Relaxed surfaces of TlTeCu18Au6 (Pmmm)

Miller indices refer to the conventional cell with roughly a = 3.8 Å, b = 3.7 Å, c = 53.6 Å. A slab's termination, or an adsorbate's site, needn't be the most stable one. Unless it was free, the lattice is the bulk crystal's, which may come from another functional.

A (001) slab (24 Au, 72 Cu, 4 Te and 4 Tl atoms), relaxed in r2SCAN:
104
Lattice="3.7523 0 0 0 7.4742 0 0 0 68.198" pbc="T T F"
Tl 1.876 5.606 7.726
Te 0 0.07 9.561
Te 0 3.667 9.561
Cu 0 5.606 11.327
Cu 0 1.869 11.442
Cu 1.876 3.749 11.384
Cu 1.876 7.462 11.384
Cu 1.876 1.869 13.279
Au 0 3.759 13.259
Cu 1.876 5.606 13.262
Au 0 7.452 13.259
Cu 1.876 0 15.118
Cu 0 1.869 15.108
Cu 1.876 3.737 15.118
Cu 0 5.606 15.127
Au 0 0.003 16.972
Cu 1.876 1.869 16.969
Au 0 3.734 16.972
Cu 1.876 5.606 16.976
Cu 1.876 0.002 18.831
Cu 0 1.869 18.832
Cu 1.876 3.736 18.831
Cu 0 5.606 18.83
Au 0 0 20.688
Cu 1.876 1.869 20.692
Au 0 3.737 20.688
Cu 1.876 5.606 20.687
Cu 0 1.869 22.546
Cu 1.876 3.739 22.546
Cu 0 5.606 22.547
Cu 1.876 7.472 22.546
Au 0 0 24.402
Cu 1.876 1.869 24.407
Au 0 3.737 24.402
Cu 1.876 5.606 24.409
Cu 1.876 0.001 26.262
Cu 0 1.869 26.264
Cu 1.876 3.736 26.262
Cu 0 5.606 26.263
Au 0 0 28.116
Cu 1.876 1.869 28.136
Au 0 3.737 28.116
Cu 1.876 5.606 28.135
Cu 1.876 0 29.979
Cu 0 1.869 29.988
Cu 1.876 3.738 29.979
Cu 0 5.606 29.988
Cu 1.876 1.869 31.757
Cu 1.876 5.606 31.757
Au 0 0 31.879
Au 0 3.737 31.879
Tl 1.876 0 34.099
Tl 1.876 3.737 34.099
Au 0 0 36.319
Au 0 3.737 36.319
Cu 1.876 1.869 36.441
Cu 1.876 5.606 36.441
Cu 1.876 0 38.219
Cu 0 1.869 38.21
Cu 1.876 3.737 38.219
Cu 0 5.606 38.21
Au 0 0 40.082
Cu 1.876 1.869 40.063
Au 0 3.737 40.082
Cu 1.876 5.606 40.062
Cu 0 1.869 41.935
Cu 1.876 3.738 41.936
Cu 0 5.606 41.934
Cu 1.876 7.473 41.936
Au 0 0 43.796
Cu 1.876 1.869 43.789
Au 0 3.737 43.796
Cu 1.876 5.606 43.791
Cu 1.876 0.002 45.652
Cu 0 1.869 45.651
Cu 1.876 3.735 45.652
Cu 0 5.606 45.652
Au 0 0 47.51
Cu 1.876 1.869 47.511
Au 0 3.737 47.51
Cu 1.876 5.606 47.506
Cu 0 1.869 49.368
Cu 1.876 3.739 49.367
Cu 0 5.606 49.366
Cu 1.876 7.473 49.367
Cu 1.876 1.869 51.222
Au 0 3.74 51.226
Cu 1.876 5.606 51.229
Au 0 7.471 51.226
Cu 1.876 0 53.08
Cu 0 1.869 53.071
Cu 1.876 3.737 53.08
Cu 0 5.606 53.09
Au 0 0.022 54.939
Cu 1.876 1.869 54.936
Au 0 3.715 54.939
Cu 1.876 5.606 54.919
Cu 1.876 0.012 56.814
Cu 1.876 3.725 56.814
Cu 0 5.606 56.756
Cu 0 1.869 56.871
Te 0 3.807 58.637
Te 0 7.405 58.637
Tl 1.876 1.869 60.472

A (102) slab (36 Au, 108 Cu, 6 Te and 6 Tl atoms), relaxed in r2SCAN with the first 74 atoms held:
156
Lattice="3.7371 0 0 0 54.3189 0 0 0 28.1197" pbc="T T F"
Cu 0 18.606 11.428
Cu 0 45.736 11.432
Cu 1.869 3.588 11.629
Cu 1.869 30.718 11.633
Cu 1.869 16.765 11.685
Cu 1.869 43.897 11.689
Te 0 1.783 11.881
Cu 0 14.918 11.943
Au 0 28.849 11.894
Cu 0 42.051 11.946
Cu 1.869 13.074 12.2
Cu 1.869 40.208 12.203
Cu 0 11.231 12.457
Au 0 24.433 12.51
Cu 0 38.365 12.461
Te 0 51.5 12.523
Cu 1.869 9.385 12.715
Cu 1.869 36.517 12.718
Cu 1.869 22.564 12.77
Cu 1.869 49.695 12.774
Cu 0 7.546 12.971
Au 0 20.707 13.029
Cu 0 34.676 12.975
Au 0 47.836 13.034
Cu 1.869 5.709 13.227
Cu 1.869 32.817 13.234
Cu 1.869 18.867 13.286
Cu 1.869 45.996 13.29
Cu 0 3.846 13.487
Au 0 17.022 13.544
Cu 0 30.988 13.49
Au 0 44.155 13.547
Cu 1.869 29.22 13.736
Cu 1.869 15.179 13.801
Cu 1.869 42.311 13.804
Au 0 13.333 14.058
Tl 0 26.9 14.06
Au 0 40.467 14.062
Tl 1.869 54.06 14.06
Cu 1.869 11.49 14.315
Cu 1.869 38.622 14.319
Cu 1.869 24.58 14.383
Au 0 9.645 14.573
Cu 0 22.812 14.63
Au 0 36.779 14.576
Cu 0 49.954 14.633
Cu 1.869 7.805 14.829
Cu 1.869 34.933 14.834
Cu 1.869 20.984 14.885
Cu 1.869 48.092 14.892
Au 0 5.964 15.086
Cu 0 19.124 15.145
Au 0 33.093 15.09
Cu 0 46.254 15.149
Cu 1.869 4.106 15.345
Cu 1.869 31.237 15.349
Cu 1.869 17.283 15.401
Cu 1.869 44.416 15.405
Te 0 2.301 15.597
Au 0 29.367 15.61
Cu 0 15.436 15.659
Cu 0 42.57 15.663
Cu 1.869 13.592 15.916
Cu 1.869 40.727 15.92
Cu 0 11.749 16.173
Au 0 24.952 16.226
Cu 0 38.883 16.177
Te 0 52.018 16.239
Cu 1.869 9.903 16.431
Cu 1.869 37.036 16.435
Cu 1.869 23.082 16.487
Cu 1.869 50.213 16.491
Cu 0 8.065 16.687
Cu 0 35.194 16.691
Cu 0 48.266 7.093
Cu 1.869 46.726 7.527
Cu 0 45.151 7.771
Cu 1.869 43.374 8.033
Te 0 50.634 8.067
Cu 0 41.524 8.288
Cu 1.869 39.687 8.553
Cu 0 37.847 8.81
Au 0 23.834 8.91
Cu 1.869 49.072 8.926
Cu 1.869 36.01 9.07
Cu 1.869 22.037 9.211
Au 0 20.185 9.328
Cu 0 34.164 9.324
Au 0 47.258 9.385
Cu 1.869 32.309 9.593
Cu 1.869 45.427 9.641
Cu 1.869 18.366 9.7
Au 0 16.506 9.838
Cu 0 30.517 9.846
Au 0 43.608 9.833
Tl 1.869 52.724 10.02
Tl 0 26.496 10.063
Cu 1.869 28.8 10.08
Cu 1.869 41.777 10.081
Cu 1.869 14.677 10.218
Au 0 39.943 10.342
Au 0 12.816 10.353
Cu 1.869 38.102 10.6
Cu 1.869 10.983 10.731
Cu 1.869 24.141 10.692
Cu 0 49.52 10.76
Au 0 9.122 10.866
Au 0 36.26 10.859
Cu 0 22.279 10.955
Cu 1.869 34.418 11.106
Cu 1.869 7.29 11.23
Cu 1.869 20.445 11.18
Cu 1.869 47.614 11.186
Au 0 5.455 11.384
Au 0 32.587 11.383
Au 0 21.213 16.737
Au 0 48.346 16.736
Cu 1.869 6.187 16.934
Cu 1.869 33.355 16.94
Cu 1.869 46.511 16.89
Cu 1.869 19.383 17.014
Cu 0 31.521 17.164
Au 0 17.54 17.261
Au 0 44.678 17.253
Cu 0 4.28 17.36
Cu 1.869 29.659 17.428
Cu 1.869 42.817 17.389
Cu 1.869 15.699 17.52
Au 0 13.857 17.777
Au 0 40.984 17.767
Cu 1.869 39.124 17.902
Cu 1.869 12.024 18.039
Cu 1.869 25.001 18.04
Tl 1.869 1.076 18.1
Tl 0 27.304 18.057
Au 0 10.193 18.287
Cu 0 23.284 18.274
Au 0 37.294 18.281
Cu 1.869 35.435 18.42
Cu 1.869 8.373 18.479
Cu 1.869 21.491 18.527
Au 0 6.542 18.735
Cu 0 19.636 18.796
Au 0 33.616 18.792
Cu 1.869 31.764 18.909
Cu 1.869 17.79 19.05
Cu 1.869 4.728 19.193
Au 0 29.967 19.21
Cu 0 15.953 19.31
Cu 1.869 14.114 19.567
Cu 0 12.276 19.832
Te 0 3.167 20.053
Cu 1.869 10.426 20.086
Cu 0 8.649 20.349
Cu 1.869 7.074 20.592
Cu 0 5.535 21.027

A (012) slab (36 Au, 108 Cu, 6 Te and 6 Tl atoms), relaxed in r2SCAN with the first 81 atoms held:
156
Lattice="3.7523 0 0 0 54.3147 0 0 0 28.5669" pbc="T T F"
Au 0 6.479 11.411
Au 0 33.606 11.406
Cu 1.876 21.497 11.611
Cu 1.876 48.604 11.603
Cu 1.876 8.32 11.666
Cu 1.876 35.448 11.662
Au 0 10.16 11.922
Cu 0 23.337 11.866
Au 0 37.292 11.918
Cu 0 50.466 11.862
Cu 1.876 25.095 12.11
Cu 1.876 12.005 12.178
Cu 1.876 39.137 12.175
Tl 1.876 0.257 12.433
Au 0 13.849 12.434
Au 0 40.98 12.431
Cu 1.876 15.692 12.691
Cu 1.876 42.824 12.687
Cu 1.876 29.734 12.755
Au 0 17.537 12.947
Au 0 44.669 12.943
Cu 0 4.363 13.003
Cu 0 31.492 12.999
Cu 1.876 19.381 13.203
Cu 1.876 46.509 13.199
Cu 1.876 6.225 13.262
Cu 1.876 33.332 13.255
Cu 0 8.062 13.517
Au 0 21.223 13.459
Cu 0 35.189 13.513
Au 0 48.35 13.455
Cu 1.876 23.069 13.715
Cu 1.876 50.209 13.713
Cu 1.876 9.902 13.773
Cu 1.876 37.032 13.769
Cu 0 11.748 14.029
Au 0 24.949 13.977
Cu 0 38.878 14.025
Te 0 52.014 13.964
Cu 1.876 13.591 14.285
Tl 1.876 27.157 14.283
Cu 1.876 40.723 14.282
Cu 0 15.437 14.542
Cu 0 42.567 14.538
Te 0 2.301 14.603
Au 0 29.365 14.59
Cu 1.876 17.282 14.798
Cu 1.876 44.413 14.794
Cu 1.876 4.106 14.854
Cu 1.876 31.246 14.851
Cu 0 46.252 15.05
Au 0 5.965 15.112
Cu 0 19.126 15.054
Au 0 33.092 15.108
Cu 1.876 20.983 15.312
Cu 1.876 48.089 15.305
Cu 1.876 7.806 15.368
Cu 1.876 34.934 15.364
Au 0 9.646 15.624
Cu 0 22.823 15.568
Au 0 36.778 15.62
Cu 0 49.951 15.564
Cu 1.876 24.58 15.812
Cu 1.876 11.491 15.88
Cu 1.876 38.623 15.876
Au 0 13.334 16.136
Au 0 40.466 16.132
Tl 1.876 54.058 16.134
Cu 1.876 15.178 16.392
Cu 1.876 42.31 16.389
Cu 1.876 29.22 16.457
Au 0 17.023 16.648
Au 0 44.155 16.645
Cu 0 3.849 16.705
Cu 0 30.978 16.701
Cu 1.876 18.867 16.905
Cu 1.876 45.994 16.9
Cu 1.876 5.711 16.963
Cu 1.876 32.817 16.956
Au 0 20.709 17.161
Au 0 47.836 17.156
Te 0 4.308 6.311
Cu 1.876 5.487 7.474
Au 0 7.255 7.716
Tl 1.876 2.193 7.952
Cu 1.876 8.975 8.077
Au 0 10.771 8.211
Cu 1.876 12.563 8.591
Au 0 14.405 8.731
Cu 0 4.978 9.125
Cu 1.876 16.217 9.113
Au 0 18.07 9.249
Cu 1.876 30.48 9.193
Cu 0 32.051 9.392
Cu 1.876 6.854 9.573
Cu 1.876 19.892 9.63
Cu 1.876 33.823 9.627
Cu 0 8.664 9.833
Au 0 21.741 9.76
Cu 0 35.691 9.881
Cu 1.876 10.496 10.081
Cu 1.876 23.562 10.147
Cu 1.876 37.541 10.139
Cu 0 12.299 10.328
Au 0 25.449 10.345
Tl 1.876 27.656 10.311
Cu 0 39.383 10.391
Cu 1.876 14.134 10.581
Te 0 2.901 10.739
Cu 1.876 41.227 10.651
Cu 0 15.964 10.839
Au 0 29.811 10.883
Cu 0 43.073 10.905
Cu 1.876 4.679 11.019
Cu 1.876 17.806 11.095
Cu 1.876 31.759 11.224
Cu 1.876 44.929 11.161
Cu 0 19.644 11.351
Cu 0 46.759 11.405
Cu 0 7.557 17.162
Cu 0 34.67 17.216
Cu 1.876 22.556 17.343
Cu 1.876 9.389 17.408
Cu 1.876 36.508 17.472
Cu 1.876 49.623 17.508
Cu 0 11.242 17.663
Au 0 24.506 17.683
Cu 0 38.348 17.728
Te 0 51.343 17.826
Cu 1.876 13.087 17.916
Cu 1.876 40.177 17.986
Cu 0 14.932 18.176
Au 0 28.863 18.221
Cu 0 42.01 18.239
Tl 1.876 26.658 18.272
Cu 1.876 16.773 18.427
Cu 1.876 30.752 18.42
Cu 1.876 43.809 18.481
Cu 0 18.624 18.686
Cu 0 45.652 18.733
Au 0 32.572 18.807
Cu 1.876 20.493 18.94
Cu 1.876 34.421 18.938
Cu 1.876 47.456 19.008
Cu 0 22.265 19.174
Au 0 36.241 19.318
Cu 1.876 23.838 19.372
Cu 1.876 38.092 19.456
Cu 0 49.332 19.483
Au 0 39.901 19.837
Cu 1.876 41.741 19.977
Au 0 43.531 20.353
Cu 1.876 45.315 20.484
Au 0 47.018 20.873
Cu 1.876 48.684 21.24
Te 0 50.08 22.036

A (101) slab (36 Au, 108 Cu, 6 Te and 6 Tl atoms), relaxed in r2SCAN with the first 57 atoms held:
156
Lattice="3.7371 0 0 0 53.9287 0 0 0 25.4744" pbc="T T F"
Cu 0 4.266 10.655
Cu 1.869 31.202 10.657
Au 0 29.319 10.788
Tl 1.869 0.131 10.943
Au 0 24.871 11.098
Cu 1.869 22.988 11.23
Cu 0 49.924 11.232
Au 0 21.118 11.36
Cu 1.869 48.048 11.362
Cu 1.869 19.265 11.489
Cu 0 46.197 11.492
Au 0 17.406 11.619
Cu 1.869 44.346 11.621
Cu 1.869 15.549 11.748
Cu 0 42.486 11.75
Au 0 13.691 11.878
Cu 1.869 40.63 11.88
Cu 1.869 11.834 12.008
Cu 0 38.773 12.009
Au 0 9.976 12.137
Cu 1.869 36.912 12.139
Cu 1.869 8.122 12.266
Cu 0 35.057 12.268
Au 0 6.268 12.396
Cu 1.869 33.185 12.399
Cu 1.869 4.397 12.526
Cu 0 31.343 12.528
Te 0 2.579 12.653
Cu 1.869 29.562 12.652
Tl 0 27.225 12.815
Cu 1.869 24.889 12.978
Te 0 51.872 12.976
Cu 0 23.108 13.102
Cu 1.869 50.054 13.103
Cu 1.869 21.266 13.23
Au 0 48.182 13.234
Cu 0 19.393 13.361
Cu 1.869 46.329 13.363
Cu 1.869 17.539 13.49
Au 0 44.475 13.492
Cu 0 15.678 13.62
Cu 1.869 42.617 13.622
Cu 1.869 13.821 13.75
Au 0 40.76 13.751
Cu 0 11.965 13.879
Cu 1.869 38.901 13.881
Cu 1.869 10.105 14.009
Au 0 37.045 14.011
Cu 0 8.254 14.138
Cu 1.869 35.186 14.14
Cu 1.869 6.403 14.267
Au 0 33.333 14.269
Cu 0 4.527 14.398
Cu 1.869 31.463 14.4
Au 0 29.58 14.531
Tl 1.869 0.392 14.686
Au 0 25.132 14.841
Tl 1.869 0.105 7.119
Au 0 24.52 7.466
Cu 0 49.283 7.478
Au 0 20.847 7.637
Cu 1.869 22.704 7.645
Cu 1.869 47.602 7.702
Cu 0 45.916 7.817
Au 0 17.143 7.882
Cu 1.869 19.008 7.877
Cu 1.869 44.092 7.939
Au 0 13.437 8.14
Cu 1.869 15.298 8.135
Cu 0 42.219 8.069
Cu 1.869 40.365 8.204
Cu 0 38.511 8.334
Au 0 9.729 8.396
Cu 1.869 11.589 8.388
Te 0 2.496 8.516
Cu 1.869 36.659 8.464
Cu 1.869 7.892 8.642
Cu 0 34.799 8.592
Au 0 6.076 8.682
Cu 1.869 32.929 8.731
Te 0 51.536 8.712
Cu 1.869 4.224 8.849
Tl 0 27.101 8.792
Cu 0 31.122 8.86
Cu 1.869 29.394 8.974
Cu 1.869 24.703 9.264
Cu 1.869 49.792 9.304
Cu 0 22.828 9.4
Cu 1.869 20.979 9.499
Au 0 47.893 9.549
Cu 0 19.119 9.619
Cu 1.869 17.277 9.745
Au 0 44.196 9.746
Cu 1.869 46.029 9.662
Cu 0 15.417 9.877
Cu 1.869 42.346 9.87
Cu 1.869 13.565 10.003
Au 0 40.496 10.006
Cu 0 11.711 10.133
Cu 1.869 38.639 10.134
Cu 1.869 9.865 10.261
Au 0 36.785 10.267
Cu 0 8.02 10.404
Cu 1.869 34.928 10.387
Cu 1.869 6.146 10.534
Au 0 33.083 10.536
Cu 1.869 23.224 14.947
Cu 0 50.217 15.037
Au 0 21.356 15.093
Cu 1.869 48.277 15.086
Cu 1.869 19.516 15.246
Cu 0 46.413 15.227
Au 0 17.664 15.364
Cu 1.869 44.564 15.368
Cu 1.869 15.81 15.496
Cu 0 42.728 15.498
Au 0 13.957 15.625
Cu 1.869 40.881 15.629
Cu 1.869 12.109 15.759
Cu 0 39.031 15.752
Au 0 10.263 15.884
Cu 1.869 37.172 15.885
Cu 1.869 8.436 15.97
Cu 0 35.329 16.01
Au 0 6.593 16.084
Cu 1.869 33.47 16.131
Cu 0 31.622 16.23
Cu 1.869 4.719 16.309
Cu 1.869 29.747 16.364
Cu 1.869 25.03 16.646
Te 0 3.034 16.838
Cu 0 23.318 16.76
Tl 0 27.344 16.833
Cu 1.869 21.52 16.898
Cu 1.869 50.108 16.866
Cu 0 19.647 17.043
Cu 1.869 46.521 16.989
Au 0 48.319 16.957
Cu 1.869 17.788 17.168
Cu 1.869 42.846 17.249
Au 0 44.696 17.24
Te 0 51.752 17.213
Cu 0 15.941 17.301
Cu 1.869 14.089 17.429
Cu 1.869 39.146 17.497
Au 0 41.002 17.496
Cu 0 12.239 17.565
Cu 1.869 10.377 17.694
Au 0 37.303 17.748
Cu 0 8.563 17.829
Cu 1.869 35.439 17.752
Cu 1.869 6.896 17.947
Cu 1.869 31.743 17.985
Au 0 33.6 17.994
Cu 0 5.221 18.166
Au 0 29.925 18.16

A (010) slab (36 Au, 108 Cu, 6 Te and 6 Tl atoms), relaxed in r2SCAN with the first 52 atoms held:
156
Lattice="3.7523 0 0 0 53.798 0 0 0 23.7428" pbc="T T F"
Te 0 2.323 10.937
Cu 1.876 4.145 10.937
Au 0 6.022 10.937
Cu 1.876 7.881 10.937
Au 0 9.738 10.937
Cu 1.876 11.601 10.937
Au 0 13.462 10.937
Cu 1.876 15.324 10.937
Au 0 17.186 10.937
Cu 1.876 19.048 10.937
Au 0 20.908 10.937
Cu 1.876 22.771 10.937
Au 0 24.67 10.937
Tl 1.876 26.899 10.937
Au 0 29.128 10.937
Cu 1.876 31.027 10.937
Au 0 32.89 10.937
Cu 1.876 34.75 10.937
Au 0 36.612 10.937
Cu 1.876 38.474 10.937
Au 0 40.336 10.937
Cu 1.876 42.197 10.937
Au 0 44.06 10.937
Cu 1.876 45.917 10.937
Au 0 47.776 10.937
Cu 1.876 49.653 10.937
Te 0 51.475 10.937
Tl 1.876 0 12.806
Cu 0 4.146 12.806
Cu 1.876 6.026 12.806
Cu 0 7.88 12.806
Cu 1.876 9.737 12.806
Cu 0 11.601 12.806
Cu 1.876 13.462 12.806
Cu 0 15.326 12.806
Cu 1.876 17.189 12.806
Cu 0 19.05 12.806
Cu 1.876 20.925 12.806
Cu 0 22.782 12.806
Cu 1.876 24.557 12.806
Cu 1.876 29.241 12.806
Cu 0 31.016 12.806
Cu 1.876 32.873 12.806
Cu 0 34.748 12.806
Cu 1.876 36.609 12.806
Cu 0 38.472 12.806
Cu 1.876 40.336 12.806
Cu 0 42.197 12.806
Cu 1.876 44.061 12.806
Cu 0 45.918 12.806
Cu 1.876 47.772 12.806
Cu 0 49.652 12.806
Te 0 2.694 6.669
Te 0 51.104 6.669
Tl 1.876 26.899 7.054
Cu 1.876 4.291 7.236
Au 0 6.114 7.24
Au 0 9.765 7.196
Au 0 13.481 7.198
Au 0 17.195 7.204
Au 0 20.914 7.202
Au 0 32.884 7.202
Au 0 36.603 7.204
Au 0 40.317 7.198
Au 0 44.033 7.196
Au 0 47.684 7.24
Cu 1.876 49.507 7.236
Cu 1.876 7.919 7.322
Cu 1.876 11.618 7.317
Cu 1.876 15.336 7.326
Cu 1.876 19.058 7.321
Au 0 24.699 7.324
Au 0 29.099 7.324
Cu 1.876 34.74 7.321
Cu 1.876 38.462 7.326
Cu 1.876 42.18 7.317
Cu 1.876 45.879 7.322
Cu 1.876 22.785 7.354
Cu 1.876 31.013 7.354
Tl 1.876 0 8.251
Cu 0 4.084 8.995
Cu 0 49.714 8.995
Cu 1.876 6.039 9.092
Cu 0 7.919 9.077
Cu 1.876 9.771 9.065
Cu 0 11.617 9.061
Cu 1.876 13.47 9.062
Cu 0 15.328 9.066
Cu 1.876 17.194 9.065
Cu 0 19.048 9.063
Cu 1.876 20.909 9.067
Cu 0 22.762 9.079
Cu 1.876 24.555 9.109
Cu 1.876 29.243 9.109
Cu 0 31.036 9.079
Cu 1.876 32.889 9.067
Cu 0 34.75 9.063
Cu 1.876 36.604 9.065
Cu 0 38.47 9.066
Cu 1.876 40.328 9.062
Cu 0 42.181 9.061
Cu 1.876 44.027 9.065
Cu 0 45.879 9.077
Cu 1.876 47.759 9.092
Au 0 6.055 14.619
Cu 1.876 7.923 14.638
Au 0 20.862 14.648
Cu 1.876 22.73 14.6
Cu 1.876 31.068 14.6
Au 0 32.936 14.648
Cu 1.876 45.875 14.638
Au 0 47.743 14.619
Cu 1.876 4.151 14.739
Au 0 9.755 14.683
Cu 1.876 11.608 14.686
Au 0 13.462 14.68
Cu 1.876 15.322 14.679
Au 0 17.178 14.679
Cu 1.876 19.025 14.689
Au 0 24.678 14.715
Tl 1.876 26.899 14.736
Au 0 29.12 14.715
Cu 1.876 34.773 14.689
Au 0 36.62 14.679
Cu 1.876 38.476 14.679
Au 0 40.336 14.68
Cu 1.876 42.19 14.686
Au 0 44.043 14.683
Cu 1.876 49.647 14.739
Te 0 2.361 15.205
Te 0 51.437 15.205
Cu 1.876 6.218 16.479
Cu 0 7.905 16.483
Cu 1.876 9.731 16.486
Cu 0 11.609 16.488
Cu 1.876 13.468 16.48
Cu 0 15.322 16.485
Cu 1.876 17.172 16.481
Cu 0 19.041 16.486
Cu 1.876 20.904 16.462
Cu 0 22.648 16.468
Cu 1.876 24.215 16.48
Cu 1.876 29.583 16.48
Cu 0 31.15 16.468
Cu 1.876 32.894 16.462
Cu 0 34.757 16.486
Cu 1.876 36.626 16.481
Cu 0 38.476 16.485
Cu 1.876 40.33 16.48
Cu 0 42.189 16.488
Cu 1.876 44.067 16.486
Cu 0 45.893 16.483
Cu 1.876 47.58 16.479
Cu 0 4.529 16.589
Cu 0 49.269 16.589
Tl 1.876 0 16.786

A (102) slab (36 Au, 108 Cu, 6 Te and 6 Tl atoms), relaxed in r2SCAN with the first 54 atoms held:
156
Lattice="3.7371 0 0 0 54.3189 0 0 0 25.5524" pbc="T T F"
Cu 1.869 13.592 10.916
Cu 1.869 40.727 10.92
Cu 0 11.749 11.173
Au 0 24.952 11.226
Cu 0 38.883 11.177
Te 0 52.018 11.239
Cu 1.869 9.903 11.431
Cu 1.869 37.036 11.435
Cu 1.869 23.082 11.487
Cu 1.869 50.213 11.491
Cu 0 8.065 11.687
Au 0 21.225 11.746
Cu 0 35.194 11.692
Au 0 48.355 11.75
Cu 1.869 6.227 11.944
Cu 1.869 19.386 12.002
Cu 1.869 33.335 11.951
Cu 1.869 46.514 12.007
Cu 0 4.365 12.203
Cu 0 31.507 12.206
Au 0 17.54 12.26
Au 0 44.674 12.263
Cu 1.869 15.697 12.517
Cu 1.869 29.738 12.453
Cu 1.869 42.829 12.521
Tl 1.869 0.259 12.776
Au 0 13.852 12.774
Tl 0 27.419 12.776
Au 0 40.986 12.778
Cu 1.869 12.008 13.032
Cu 1.869 39.14 13.035
Cu 1.869 25.099 13.1
Au 0 10.163 13.289
Cu 0 23.331 13.346
Au 0 37.297 13.292
Cu 0 50.472 13.349
Cu 1.869 8.323 13.546
Cu 1.869 35.452 13.55
Cu 1.869 21.502 13.602
Cu 1.869 48.61 13.609
Au 0 6.483 13.802
Au 0 33.612 13.807
Cu 0 19.643 13.861
Cu 0 46.773 13.865
Cu 1.869 4.624 14.062
Cu 1.869 17.801 14.118
Cu 1.869 31.755 14.066
Cu 1.869 44.934 14.121
Te 0 2.819 14.313
Au 0 29.886 14.326
Cu 0 15.954 14.375
Cu 0 43.088 14.379
Cu 1.869 14.111 14.633
Cu 1.869 41.245 14.636
Te 0 50.797 6.873
Cu 1.869 12.761 7.322
Cu 0 11.167 7.563
Au 0 24.34 7.622
Cu 0 38.279 7.622
Cu 1.869 9.402 7.791
Cu 1.869 36.498 7.831
Cu 1.869 22.544 7.929
Cu 1.869 49.471 7.884
Cu 0 7.583 8.033
Au 0 20.692 8.05
Cu 0 34.683 8.055
Au 0 47.684 8.095
Cu 1.869 5.894 8.266
Cu 1.869 32.816 8.317
Cu 0 4.197 8.428
Cu 1.869 18.875 8.419
Cu 1.869 45.927 8.423
Au 0 17.028 8.546
Au 0 44.106 8.547
Tl 1.869 52.985 8.54
Cu 0 31.028 8.584
Tl 0 27.004 8.775
Cu 1.869 29.34 8.8
Cu 1.869 15.213 8.867
Cu 1.869 42.311 8.925
Au 0 13.409 8.962
Au 0 40.49 8.994
Cu 1.869 38.668 9.292
Cu 1.869 11.501 9.388
Cu 1.869 24.645 9.407
Au 0 9.637 9.6
Au 0 36.771 9.621
Cu 0 49.959 9.561
Cu 0 22.796 9.672
Cu 1.869 34.917 9.837
Cu 1.869 7.836 9.857
Cu 1.869 20.954 9.899
Cu 1.869 48.041 9.937
Au 0 6.009 10.135
Cu 0 19.114 10.147
Au 0 33.101 10.104
Te 0 2.312 10.169
Cu 0 46.198 10.172
Cu 1.869 4.103 10.327
Cu 1.869 17.268 10.402
Cu 1.869 31.241 10.382
Cu 1.869 44.364 10.416
Cu 0 15.423 10.648
Au 0 29.321 10.612
Cu 0 42.546 10.662
Cu 0 12.292 14.891
Au 0 25.516 14.941
Cu 0 39.414 14.904
Cu 1.869 10.473 15.136
Cu 1.869 23.596 15.171
Cu 1.869 37.569 15.15
Cu 1.869 50.735 15.226
Cu 0 8.639 15.38
Au 0 21.736 15.448
Cu 0 35.723 15.405
Au 0 48.828 15.417
Te 0 52.525 15.383
Cu 1.869 6.797 15.615
Cu 1.869 19.921 15.715
Cu 1.869 33.883 15.653
Cu 1.869 47.001 15.695
Au 0 18.066 15.932
Cu 0 32.042 15.88
Cu 0 4.878 15.992
Au 0 45.201 15.953
Cu 1.869 30.192 16.145
Cu 1.869 43.337 16.164
Cu 1.869 16.169 16.261
Cu 1.869 12.526 16.627
Au 0 14.347 16.558
Au 0 41.428 16.59
Cu 1.869 39.624 16.686
Cu 1.869 25.497 16.752
Tl 0 27.834 16.777
Tl 1.869 1.853 17.012
Au 0 10.731 17.005
Cu 0 23.809 16.969
Au 0 37.809 17.006
Cu 1.869 8.91 17.13
Cu 1.869 35.962 17.133
Cu 0 50.641 17.124
Cu 1.869 22.021 17.235
Cu 1.869 48.943 17.286
Au 0 7.154 17.458
Cu 0 20.154 17.497
Au 0 34.145 17.502
Cu 0 47.254 17.52
Cu 1.869 32.293 17.623
Cu 1.869 5.366 17.669
Cu 1.869 18.339 17.721
Cu 1.869 45.435 17.761
Cu 0 16.558 17.93
Au 0 30.497 17.93
Cu 0 43.67 17.99
Cu 1.869 42.076 18.23
Te 0 4.04 18.68
